Relaxed structures from a DFT study of HCOOH adsorbed on TiN(111), with a full layer of O in the places of the next N, and H on one O in three

They can include metastable forms and reference structures, such as a clean host or a free molecule. Learned potentials proposed many of the starting structures, and made any amorphous part.

A slab (CH6N36O26Ti48), relaxed in r2SCAN+rVV10 with the first 48 atoms held:
117
Lattice="10.3475 0 0 -5.1737 8.9612 0 0 0 27" pbc="T T F"
O 1.725 0 5
O 6.898 0 5
O -0.862 1.494 5
O 4.311 1.494 5
O 1.725 2.987 5
O 6.898 2.987 5
O -0.862 4.481 5
O 4.311 4.481 5
O -3.449 5.974 5
O 1.725 5.974 5
O -0.862 7.468 5
O 4.311 7.468 5
Ti 3.449 0 5.95
Ti 8.623 0 5.95
Ti 0.862 1.494 5.95
Ti 6.036 1.494 5.95
Ti -1.725 2.987 5.95
Ti 3.449 2.987 5.95
Ti 0.862 4.481 5.95
Ti 6.036 4.481 5.95
Ti -1.725 5.974 5.95
Ti 3.449 5.974 5.95
Ti -4.311 7.468 5.95
Ti 0.862 7.468 5.95
N 0 0 7.17
N 5.174 0 7.17
N 2.587 1.494 7.17
N 7.761 1.494 7.17
N 0 2.987 7.17
N 5.174 2.987 7.17
N -2.587 4.481 7.17
N 2.587 4.481 7.17
N 0 5.974 7.17
N 5.174 5.974 7.17
N -2.587 7.468 7.17
N 2.587 7.468 7.17
Ti 1.725 0 8.389
Ti 6.898 0 8.389
Ti -0.862 1.494 8.389
Ti 4.311 1.494 8.389
Ti 1.725 2.987 8.389
Ti 6.898 2.987 8.389
Ti -0.862 4.481 8.389
Ti 4.311 4.481 8.389
Ti -3.449 5.974 8.389
Ti 1.725 5.974 8.389
Ti -0.862 7.468 8.389
Ti 4.311 7.468 8.389
N 0.861 1.499 9.616
N 6.034 1.497 9.617
N -1.72 2.989 9.616
N 3.453 2.986 9.616
N 0.861 4.478 9.614
N 6.034 4.476 9.613
N -1.725 5.978 9.617
N 3.448 5.978 9.615
N -4.308 7.468 9.615
N 0.866 7.468 9.616
N -1.726 8.957 9.615
N 3.446 8.959 9.612
Ti 0.001 0 10.834
Ti 2.586 1.491 10.84
Ti 7.761 1.493 10.839
Ti 2.591 4.481 10.84
Ti 7.758 4.482 10.841
Ti 0 5.974 10.843
Ti 5.175 5.97 10.833
Ti -0.001 8.96 10.84
Ti 0.001 2.991 10.854
Ti 5.175 2.991 10.858
Ti -2.59 7.469 10.856
Ti 2.587 7.469 10.857
N -0.858 1.501 12.069
N 4.315 1.502 12.07
N 1.71 2.987 12.071
N 6.886 2.986 12.068
N -0.857 4.47 12.072
N 4.317 4.469 12.069
N -3.443 5.981 12.065
N 1.723 5.984 12.067
N -0.87 7.468 12.077
N 4.3 7.469 12.059
N 1.73 8.948 12.071
N -3.439 8.956 12.064
Ti 6.074 4.544 13.245
Ti 3.468 5.916 13.235
Ti 5.969 7.481 13.218
Ti 3.49 0.068 13.263
Ti 8.655 0.062 13.264
Ti 0.896 1.418 13.254
Ti 6.076 1.425 13.251
Ti 3.368 2.987 13.252
Ti 8.54 2.991 13.253
Ti 0.905 4.551 13.261
Ti -1.684 5.907 13.256
Ti 0.799 7.469 13.278
O 5.17 0 14.27
O 2.582 1.49 14.27
O 7.761 1.492 14.266
O 2.588 4.477 14.268
O 7.754 4.481 14.271
O -0.004 5.968 14.27
O 5.165 5.982 14.303
O 5.169 8.949 14.271
O -0.003 2.984 14.384
O 5.172 2.984 14.385
O -2.599 7.463 14.387
O 2.601 7.461 14.361
H -0.008 2.984 15.347
H 5.178 2.965 15.348
H 2.796 7.439 15.34
H -2.64 7.456 15.35
H 5.27 6.404 15.769
O 5.51 6.736 16.708
O 3.386 7.5 16.855
C 4.51 7.342 17.293
H 4.791 7.711 18.289

A slab (CH6N36O26Ti48), relaxed in r2SCAN+rVV10 with the first 48 atoms held:
117
Lattice="10.3475 0 0 -5.1737 8.9612 0 0 0 27" pbc="T T F"
O 1.725 0 5
O 6.898 0 5
O -0.862 1.494 5
O 4.311 1.494 5
O 1.725 2.987 5
O 6.898 2.987 5
O -0.862 4.481 5
O 4.311 4.481 5
O -3.449 5.974 5
O 1.725 5.974 5
O -0.862 7.468 5
O 4.311 7.468 5
Ti 3.449 0 5.95
Ti 8.623 0 5.95
Ti 0.862 1.494 5.95
Ti 6.036 1.494 5.95
Ti -1.725 2.987 5.95
Ti 3.449 2.987 5.95
Ti 0.862 4.481 5.95
Ti 6.036 4.481 5.95
Ti -1.725 5.974 5.95
Ti 3.449 5.974 5.95
Ti -4.311 7.468 5.95
Ti 0.862 7.468 5.95
N 0 0 7.17
N 5.174 0 7.17
N 2.587 1.494 7.17
N 7.761 1.494 7.17
N 0 2.987 7.17
N 5.174 2.987 7.17
N -2.587 4.481 7.17
N 2.587 4.481 7.17
N 0 5.974 7.17
N 5.174 5.974 7.17
N -2.587 7.468 7.17
N 2.587 7.468 7.17
Ti 1.725 0 8.389
Ti 6.898 0 8.389
Ti -0.862 1.494 8.389
Ti 4.311 1.494 8.389
Ti 1.725 2.987 8.389
Ti 6.898 2.987 8.389
Ti -0.862 4.481 8.389
Ti 4.311 4.481 8.389
Ti -3.449 5.974 8.389
Ti 1.725 5.974 8.389
Ti -0.862 7.468 8.389
Ti 4.311 7.468 8.389
N 0.862 1.497 9.616
N 6.033 1.497 9.616
N -1.719 2.987 9.614
N 3.454 2.987 9.617
N 0.862 4.476 9.613
N 6.034 4.478 9.613
N -1.727 5.978 9.614
N 3.448 5.979 9.617
N -4.309 7.469 9.616
N 0.867 7.469 9.616
N -1.727 8.958 9.614
N 3.447 8.958 9.615
Ti 5.173 -0.001 10.84
Ti 10.346 -0.001 10.843
Ti 2.587 1.491 10.84
Ti 7.76 1.497 10.841
Ti 2.587 4.48 10.841
Ti 7.76 4.476 10.833
Ti 0 5.971 10.834
Ti 5.173 5.972 10.84
Ti 0.001 2.988 10.856
Ti 5.178 2.993 10.859
Ti -2.587 7.469 10.856
Ti 2.586 7.471 10.854
N -0.855 1.5 12.067
N 4.314 1.498 12.073
N 1.71 2.987 12.072
N 6.884 2.988 12.069
N -0.854 4.469 12.062
N 4.316 4.469 12.069
N -3.451 5.982 12.062
N 1.729 5.983 12.069
N -0.871 7.476 12.061
N 4.302 7.468 12.074
N -3.442 8.95 12.075
N 1.732 8.95 12.071
Ti 8.552 2.979 13.231
Ti 6.07 4.549 13.248
Ti -1.686 5.934 13.213
Ti 3.48 0.06 13.281
Ti 8.661 0.074 13.26
Ti 0.9 1.429 13.258
Ti 6.074 1.423 13.251
Ti 3.37 2.988 13.25
Ti 0.901 4.553 13.262
Ti 3.495 5.906 13.253
Ti 0.779 7.463 13.254
Ti 5.969 7.472 13.272
O 2.586 1.494 14.269
O 7.758 1.496 14.269
O -2.582 4.488 14.302
O 2.583 4.479 14.269
O -0.011 5.968 14.269
O 5.176 5.969 14.272
O 0 8.956 14.269
O 5.167 8.959 14.27
O -0.01 2.992 14.389
O 5.172 2.985 14.385
O -2.585 7.451 14.361
O 2.584 7.465 14.384
H 5.158 2.972 15.348
H -2.488 7.261 15.335
H 2.584 7.466 15.347
H -0.038 3.009 15.353
H -2.116 4.59 15.755
O -1.691 4.543 16.686
O -2.098 6.762 16.844
C -1.666 5.71 17.276
H -1.199 5.648 18.268

A slab (CH6N36O26Ti48), relaxed in r2SCAN+rVV10 with the first 48 atoms held:
117
Lattice="10.3475 0 0 -5.1737 8.9612 0 0 0 27" pbc="T T F"
O 1.725 0 5
O 6.898 0 5
O -0.862 1.494 5
O 4.311 1.494 5
O 1.725 2.987 5
O 6.898 2.987 5
O -0.862 4.481 5
O 4.311 4.481 5
O -3.449 5.974 5
O 1.725 5.974 5
O -0.862 7.468 5
O 4.311 7.468 5
Ti 3.449 0 5.95
Ti 8.623 0 5.95
Ti 0.862 1.494 5.95
Ti 6.036 1.494 5.95
Ti -1.725 2.987 5.95
Ti 3.449 2.987 5.95
Ti 0.862 4.481 5.95
Ti 6.036 4.481 5.95
Ti -1.725 5.974 5.95
Ti 3.449 5.974 5.95
Ti -4.311 7.468 5.95
Ti 0.862 7.468 5.95
N 0 0 7.17
N 5.174 0 7.17
N 2.587 1.494 7.17
N 7.761 1.494 7.17
N 0 2.987 7.17
N 5.174 2.987 7.17
N -2.587 4.481 7.17
N 2.587 4.481 7.17
N 0 5.974 7.17
N 5.174 5.974 7.17
N -2.587 7.468 7.17
N 2.587 7.468 7.17
Ti 1.725 0 8.389
Ti 6.898 0 8.389
Ti -0.862 1.494 8.389
Ti 4.311 1.494 8.389
Ti 1.725 2.987 8.389
Ti 6.898 2.987 8.389
Ti -0.862 4.481 8.389
Ti 4.311 4.481 8.389
Ti -3.449 5.974 8.389
Ti 1.725 5.974 8.389
Ti -0.862 7.468 8.389
Ti 4.311 7.468 8.389
N 0.861 1.497 9.615
N 6.035 1.498 9.616
N -1.721 2.989 9.617
N 3.454 2.988 9.616
N 0.859 4.477 9.615
N 6.034 4.478 9.614
N -1.726 5.978 9.616
N 3.446 5.977 9.616
N -4.307 7.468 9.615
N 0.866 7.468 9.617
N -1.725 8.957 9.613
N 3.446 8.957 9.613
Ti 5.173 0 10.84
Ti 10.343 -0.001 10.833
Ti 2.586 1.494 10.834
Ti 7.763 1.492 10.841
Ti -2.588 4.48 10.843
Ti 2.585 4.478 10.84
Ti -0.001 5.973 10.84
Ti 5.172 5.978 10.84
Ti 0.002 2.985 10.856
Ti 5.176 2.99 10.854
Ti -2.586 7.469 10.857
Ti 2.589 7.47 10.858
N -0.86 1.502 12.066
N 4.316 1.502 12.07
N 1.714 2.993 12.064
N 6.886 2.986 12.072
N -0.858 4.474 12.077
N 4.318 4.468 12.071
N -3.44 5.978 12.066
N 1.729 5.982 12.07
N -0.876 7.466 12.072
N 4.299 7.467 12.069
N 1.73 8.95 12.068
N -3.442 8.952 12.059
Ti 8.659 0.064 13.245
Ti 0.908 1.442 13.219
Ti 5.976 7.454 13.235
Ti 3.487 0.059 13.265
Ti 6.081 1.424 13.253
Ti 3.367 2.979 13.254
Ti 8.545 2.989 13.256
Ti 0.901 4.55 13.263
Ti 6.075 4.553 13.261
Ti -1.692 5.92 13.278
Ti 3.49 5.904 13.252
Ti 0.782 7.468 13.251
O 5.172 -0.001 14.266
O 2.579 1.483 14.271
O 7.765 1.488 14.271
O 2.586 4.475 14.27
O 7.757 4.474 14.27
O 0.002 5.971 14.27
O 5.17 5.973 14.268
O -5.163 8.957 14.303
O 0.002 2.975 14.387
O 5.172 2.983 14.384
O -2.6 7.477 14.362
O 2.585 7.465 14.385
H 5.175 2.978 15.347
H 2.566 7.46 15.348
H -2.72 7.63 15.34
H 0.015 2.937 15.35
H 0.32 0.288 15.77
O 0.481 0.65 16.715
O -2.97 8.152 16.859
C 1.499 0.079 17.302
H 1.667 0.492 18.306

A slab (CH6N36O26Ti48), relaxed in r2SCAN+rVV10 with the first 48 atoms held:
117
Lattice="10.3475 0 0 -5.1737 8.9612 0 0 0 27" pbc="T T F"
O 1.725 0 5
O 6.898 0 5
O -0.862 1.494 5
O 4.311 1.494 5
O 1.725 2.987 5
O 6.898 2.987 5
O -0.862 4.481 5
O 4.311 4.481 5
O -3.449 5.974 5
O 1.725 5.974 5
O -0.862 7.468 5
O 4.311 7.468 5
Ti 3.449 0 5.95
Ti 8.623 0 5.95
Ti 0.862 1.494 5.95
Ti 6.036 1.494 5.95
Ti -1.725 2.987 5.95
Ti 3.449 2.987 5.95
Ti 0.862 4.481 5.95
Ti 6.036 4.481 5.95
Ti -1.725 5.974 5.95
Ti 3.449 5.974 5.95
Ti -4.311 7.468 5.95
Ti 0.862 7.468 5.95
N 0 0 7.17
N 5.174 0 7.17
N 2.587 1.494 7.17
N 7.761 1.494 7.17
N 0 2.987 7.17
N 5.174 2.987 7.17
N -2.587 4.481 7.17
N 2.587 4.481 7.17
N 0 5.974 7.17
N 5.174 5.974 7.17
N -2.587 7.468 7.17
N 2.587 7.468 7.17
Ti 1.725 0 8.389
Ti 6.898 0 8.389
Ti -0.862 1.494 8.389
Ti 4.311 1.494 8.389
Ti 1.725 2.987 8.389
Ti 6.898 2.987 8.389
Ti -0.862 4.481 8.389
Ti 4.311 4.481 8.389
Ti -3.449 5.974 8.389
Ti 1.725 5.974 8.389
Ti -0.862 7.468 8.389
Ti 4.311 7.468 8.389
N 0.862 1.498 9.616
N 6.035 1.498 9.615
N -1.719 2.988 9.615
N 3.453 2.989 9.617
N 0.861 4.477 9.615
N 6.033 4.479 9.615
N -1.727 5.978 9.617
N 3.447 5.978 9.616
N -4.309 7.468 9.617
N 0.866 7.467 9.614
N -1.728 8.957 9.613
N 3.447 8.958 9.612
Ti 5.172 0 10.834
Ti 10.343 0.002 10.84
Ti 2.589 1.493 10.841
Ti 7.763 1.496 10.833
Ti 2.587 4.48 10.84
Ti 7.759 4.478 10.84
Ti -0.002 5.974 10.838
Ti 5.172 5.974 10.844
Ti 0 2.989 10.857
Ti 5.178 2.986 10.855
Ti -2.588 7.469 10.854
Ti 2.588 7.47 10.857
N -0.858 1.502 12.068
N 4.309 1.503 12.063
N 1.712 2.987 12.072
N 6.887 2.991 12.066
N -0.855 4.47 12.068
N 4.315 4.474 12.077
N -3.444 5.981 12.071
N 1.732 5.982 12.07
N -0.875 7.468 12.07
N 4.3 7.462 12.069
N -3.442 8.949 12.071
N 1.73 8.95 12.059
Ti 8.665 0.045 13.244
Ti 6.058 1.429 13.214
Ti 8.549 2.988 13.241
Ti 3.498 0.069 13.261
Ti 0.903 1.424 13.252
Ti 3.373 2.99 13.257
Ti 6.075 4.55 13.265
Ti 0.903 4.552 13.259
Ti -1.686 5.901 13.252
Ti 3.481 5.92 13.279
Ti 0.793 7.466 13.255
Ti 5.956 7.471 13.253
O 5.181 -0.001 14.27
O 10.345 0.001 14.267
O 2.587 1.488 14.269
O 7.754 1.481 14.303
O 2.583 4.474 14.271
O 7.758 4.472 14.272
O -0.004 5.972 14.265
O 5.176 5.971 14.271
O -0.002 2.985 14.385
O 5.179 2.974 14.386
O -2.587 7.464 14.384
O 2.579 7.482 14.364
H 5.21 2.921 15.349
H 0.004 2.993 15.348
H -2.594 7.454 15.347
H 2.474 7.661 15.338
H 7.278 1.376 15.758
O 6.806 1.421 16.665
O 2.029 8.162 16.838
C 6.733 0.248 17.242
H 6.185 0.303 18.192

A slab (CH6N36O26Ti48), relaxed in r2SCAN+rVV10 with the first 48 atoms held:
117
Lattice="10.3475 0 0 -5.1737 8.9612 0 0 0 27" pbc="T T F"
O 1.725 0 5
O 6.898 0 5
O -0.862 1.494 5
O 4.311 1.494 5
O 1.725 2.987 5
O 6.898 2.987 5
O -0.862 4.481 5
O 4.311 4.481 5
O -3.449 5.974 5
O 1.725 5.974 5
O -0.862 7.468 5
O 4.311 7.468 5
Ti 3.449 0 5.95
Ti 8.623 0 5.95
Ti 0.862 1.494 5.95
Ti 6.036 1.494 5.95
Ti -1.725 2.987 5.95
Ti 3.449 2.987 5.95
Ti 0.862 4.481 5.95
Ti 6.036 4.481 5.95
Ti -1.725 5.974 5.95
Ti 3.449 5.974 5.95
Ti -4.311 7.468 5.95
Ti 0.862 7.468 5.95
N 0 0 7.17
N 5.174 0 7.17
N 2.587 1.494 7.17
N 7.761 1.494 7.17
N 0 2.987 7.17
N 5.174 2.987 7.17
N -2.587 4.481 7.17
N 2.587 4.481 7.17
N 0 5.974 7.17
N 5.174 5.974 7.17
N -2.587 7.468 7.17
N 2.587 7.468 7.17
Ti 1.725 0 8.389
Ti 6.898 0 8.389
Ti -0.862 1.494 8.389
Ti 4.311 1.494 8.389
Ti 1.725 2.987 8.389
Ti 6.898 2.987 8.389
Ti -0.862 4.481 8.389
Ti 4.311 4.481 8.389
Ti -3.449 5.974 8.389
Ti 1.725 5.974 8.389
Ti -0.862 7.468 8.389
Ti 4.311 7.468 8.389
N 0.861 1.498 9.616
N 6.034 1.498 9.616
N -1.72 2.989 9.616
N 3.453 2.987 9.616
N 0.861 4.477 9.614
N 6.034 4.477 9.613
N -1.726 5.978 9.616
N 3.448 5.978 9.616
N -4.308 7.468 9.616
N 0.866 7.468 9.616
N -1.727 8.958 9.614
N 3.447 8.958 9.613
Ti 0 0.001 10.837
Ti 5.173 0 10.837
Ti 2.585 1.492 10.839
Ti 7.762 1.493 10.837
Ti -2.588 4.481 10.839
Ti 2.588 4.481 10.839
Ti 0 5.974 10.839
Ti 5.174 5.972 10.838
Ti 0.001 2.99 10.857
Ti 5.175 2.989 10.857
Ti -2.588 7.47 10.856
Ti 2.587 7.469 10.857
N -0.857 1.502 12.069
N 4.316 1.503 12.068
N 1.711 2.986 12.071
N 6.885 2.987 12.069
N -0.856 4.469 12.07
N 4.317 4.471 12.072
N -3.443 5.981 12.067
N 1.728 5.984 12.069
N -0.872 7.468 12.072
N 4.3 7.467 12.065
N 1.729 8.95 12.068
N -3.442 8.952 12.067
Ti 6.078 1.423 13.25
Ti 5.961 7.47 13.236
Ti 3.491 0.07 13.255
Ti 8.656 0.063 13.254
Ti 0.899 1.419 13.252
Ti 3.367 2.987 13.251
Ti 8.541 2.986 13.25
Ti 0.903 4.553 13.258
Ti 6.074 4.553 13.255
Ti -1.685 5.904 13.25
Ti 3.479 5.911 13.252
Ti 0.792 7.468 13.265
O 5.17 0 14.27
O 2.584 1.489 14.272
O 7.76 1.49 14.269
O 2.586 4.476 14.272
O 7.757 4.478 14.272
O -0.005 5.97 14.271
O 5.172 5.975 14.281
O 5.168 8.95 14.282
O -0.003 2.984 14.384
O 5.172 2.983 14.383
O -2.588 7.467 14.386
O 2.584 7.467 14.369
H -0.005 2.99 15.346
H 5.173 2.961 15.345
H -2.559 7.481 15.348
H 2.669 7.551 15.348
H 4.997 6.972 16.165
C 4.527 7.67 16.868
O 3.347 7.939 16.886
O 5.412 8.183 17.723
H 4.933 8.8 18.299

A slab (CH6N36O26Ti48), relaxed in rev-vdW-DF2 with the first 48 atoms held:
117
Lattice="10.362 0 0 -5.181 8.9737 0 0 0 27.0378" pbc="T T F"
O 1.727 0 5.007
O 6.908 0 5.007
O -0.863 1.496 5.007
O 4.317 1.496 5.007
O 1.727 2.991 5.007
O 6.908 2.991 5.007
O -0.863 4.487 5.007
O 4.317 4.487 5.007
O -3.454 5.982 5.007
O 1.727 5.982 5.007
O -0.863 7.479 5.007
O 4.317 7.479 5.007
Ti 3.454 0 5.958
Ti 8.635 0 5.958
Ti 0.863 1.496 5.958
Ti 6.045 1.496 5.958
Ti -1.727 2.991 5.958
Ti 3.454 2.991 5.958
Ti 0.863 4.487 5.958
Ti 6.045 4.487 5.958
Ti -1.727 5.982 5.958
Ti 3.454 5.982 5.958
Ti -4.317 7.479 5.958
Ti 0.863 7.479 5.958
N 0 0 7.18
N 5.181 0 7.18
N 2.591 1.496 7.18
N 7.772 1.496 7.18
N 0 2.991 7.18
N 5.181 2.991 7.18
N -2.591 4.487 7.18
N 2.591 4.487 7.18
N 0 5.982 7.18
N 5.181 5.982 7.18
N -2.591 7.479 7.18
N 2.591 7.479 7.18
Ti 1.727 0 8.401
Ti 6.908 0 8.401
Ti -0.863 1.496 8.401
Ti 4.317 1.496 8.401
Ti 1.727 2.991 8.401
Ti 6.908 2.991 8.401
Ti -0.863 4.487 8.401
Ti 4.317 4.487 8.401
Ti -3.454 5.982 8.401
Ti 1.727 5.982 8.401
Ti -0.863 7.479 8.401
Ti 4.317 7.479 8.401
N 0.863 1.499 9.629
N 6.042 1.499 9.63
N -1.722 2.992 9.628
N 3.459 2.992 9.63
N 0.863 4.483 9.627
N 6.043 4.484 9.627
N -1.729 5.986 9.628
N 3.452 5.987 9.63
N -4.315 7.48 9.629
N 0.867 7.479 9.629
N -1.729 8.971 9.627
N 3.451 8.971 9.628
Ti 7.772 4.483 10.849
Ti 5.181 0 10.855
Ti 10.361 -0.001 10.855
Ti 2.591 1.495 10.853
Ti 7.771 1.5 10.856
Ti 0.001 2.993 10.871
Ti 5.185 2.997 10.873
Ti 2.592 4.487 10.855
Ti -0.001 5.979 10.851
Ti 5.18 5.981 10.852
Ti -2.59 7.48 10.871
Ti 2.589 7.481 10.869
N -0.857 1.503 12.082
N 4.32 1.5 12.087
N 1.714 2.992 12.085
N 6.895 2.991 12.084
N -0.855 4.476 12.08
N 4.321 4.476 12.082
N -3.454 5.991 12.075
N 1.732 5.992 12.084
N -0.872 7.486 12.076
N 4.307 7.478 12.088
N -3.447 8.963 12.086
N 1.734 8.963 12.085
Ti -1.687 5.944 13.238
Ti 3.484 0.056 13.297
Ti 8.674 0.074 13.276
Ti 0.903 1.429 13.27
Ti 6.083 1.426 13.269
Ti 3.376 2.991 13.268
Ti 8.563 2.987 13.253
Ti 0.902 4.56 13.278
Ti 6.073 4.555 13.258
Ti 3.501 5.915 13.271
Ti 0.782 7.475 13.271
Ti 5.979 7.482 13.283
O 2.589 1.496 14.295
O 7.769 1.498 14.296
O -2.59 4.499 14.331
O 2.588 4.485 14.295
O -0.008 5.977 14.295
O 5.186 5.979 14.299
O 0 8.97 14.295
O 5.177 8.972 14.294
O -0.005 2.991 14.412
O 5.18 2.99 14.41
O -2.592 7.462 14.382
O 2.589 7.476 14.409
H -0.01 2.975 15.386
H 5.169 2.977 15.384
H -2.565 7.293 15.382
H 2.586 7.476 15.382
H -2.445 4.652 15.839
O -2.313 4.612 16.87
O -2.464 6.887 16.924
C -2.326 5.788 17.452
H -2.193 5.698 18.547

A slab (CH6N36O26Ti48), relaxed in vdW-DF2 with the first 48 atoms held:
117
Lattice="10.6041 0 0 -5.3021 9.1834 0 0 0 27.6696" pbc="T T F"
O 1.768 0 5.124
O 7.069 0 5.124
O -0.883 1.531 5.124
O 4.418 1.531 5.124
O 1.768 3.061 5.124
O 7.069 3.061 5.124
O -0.883 4.592 5.124
O 4.418 4.592 5.124
O -3.535 6.122 5.124
O 1.768 6.122 5.124
O -0.883 7.653 5.124
O 4.418 7.653 5.124
Ti 3.534 0 6.098
Ti 8.837 0 6.098
Ti 0.883 1.531 6.098
Ti 6.186 1.531 6.098
Ti -1.768 3.061 6.098
Ti 3.534 3.061 6.098
Ti 0.883 4.592 6.098
Ti 6.186 4.592 6.098
Ti -1.768 6.122 6.098
Ti 3.534 6.122 6.098
Ti -4.418 7.653 6.098
Ti 0.883 7.653 6.098
N 0 0 7.348
N 5.302 0 7.348
N 2.651 1.531 7.348
N 7.953 1.531 7.348
N 0 3.061 7.348
N 5.302 3.061 7.348
N -2.651 4.592 7.348
N 2.651 4.592 7.348
N 0 6.122 7.348
N 5.302 6.122 7.348
N -2.651 7.653 7.348
N 2.651 7.653 7.348
Ti 1.768 0 8.597
Ti 7.069 0 8.597
Ti -0.883 1.531 8.597
Ti 4.418 1.531 8.597
Ti 1.768 3.061 8.597
Ti 7.069 3.061 8.597
Ti -0.883 4.592 8.597
Ti 4.418 4.592 8.597
Ti -3.535 6.122 8.597
Ti 1.768 6.122 8.597
Ti -0.883 7.653 8.597
Ti 4.418 7.653 8.597
N 0.883 4.587 9.849
N 6.183 4.588 9.85
N 0.883 1.534 9.853
N 6.183 1.534 9.853
N -1.761 3.062 9.851
N 3.54 3.062 9.854
N -1.769 6.127 9.851
N 3.533 6.128 9.854
N -4.415 7.655 9.853
N 0.889 7.654 9.852
N -1.77 9.18 9.851
N 3.532 9.18 9.852
Ti 2.652 1.529 11.1
Ti 7.952 1.534 11.099
Ti 0.002 3.063 11.13
Ti 5.306 3.068 11.132
Ti 2.651 4.591 11.1
Ti 7.953 4.588 11.092
Ti 0 6.118 11.094
Ti 5.303 6.121 11.1
Ti -2.65 7.655 11.13
Ti 2.651 7.657 11.129
Ti -0.001 9.182 11.1
Ti 5.301 9.182 11.102
N -0.878 1.536 12.363
N 4.421 1.535 12.368
N 1.755 3.062 12.367
N 7.057 3.062 12.365
N -0.876 4.581 12.359
N 4.423 4.582 12.366
N -3.536 6.129 12.358
N 1.771 6.13 12.366
N -0.891 7.66 12.358
N 4.41 7.653 12.37
N -3.529 9.174 12.37
N 1.774 9.174 12.367
Ti -1.724 6.069 13.542
Ti 3.573 0.074 13.609
Ti 8.882 0.085 13.59
Ti 0.929 1.457 13.585
Ti 6.231 1.45 13.58
Ti 3.444 3.063 13.578
Ti 8.752 3.057 13.562
Ti 0.93 4.676 13.593
Ti 6.23 4.672 13.58
Ti 3.588 6.045 13.581
Ti 0.788 7.649 13.584
Ti 6.104 7.659 13.599
O 10.598 -0.001 14.606
O 2.651 1.532 14.606
O 7.95 1.533 14.604
O -2.647 4.598 14.633
O 2.648 4.591 14.604
O -0.008 6.116 14.603
O 5.306 6.118 14.608
O 0 9.179 14.605
O -0.007 3.065 14.727
O 5.301 3.06 14.724
O -2.649 7.641 14.702
O 2.649 7.652 14.723
H 5.288 3.047 15.694
H -0.025 3.07 15.699
H -2.585 7.501 15.679
H 2.648 7.651 15.693
H -2.208 4.715 16.259
O -1.813 4.657 17.186
O -2.194 6.912 17.337
C -1.786 5.852 17.789
H -1.341 5.769 18.787
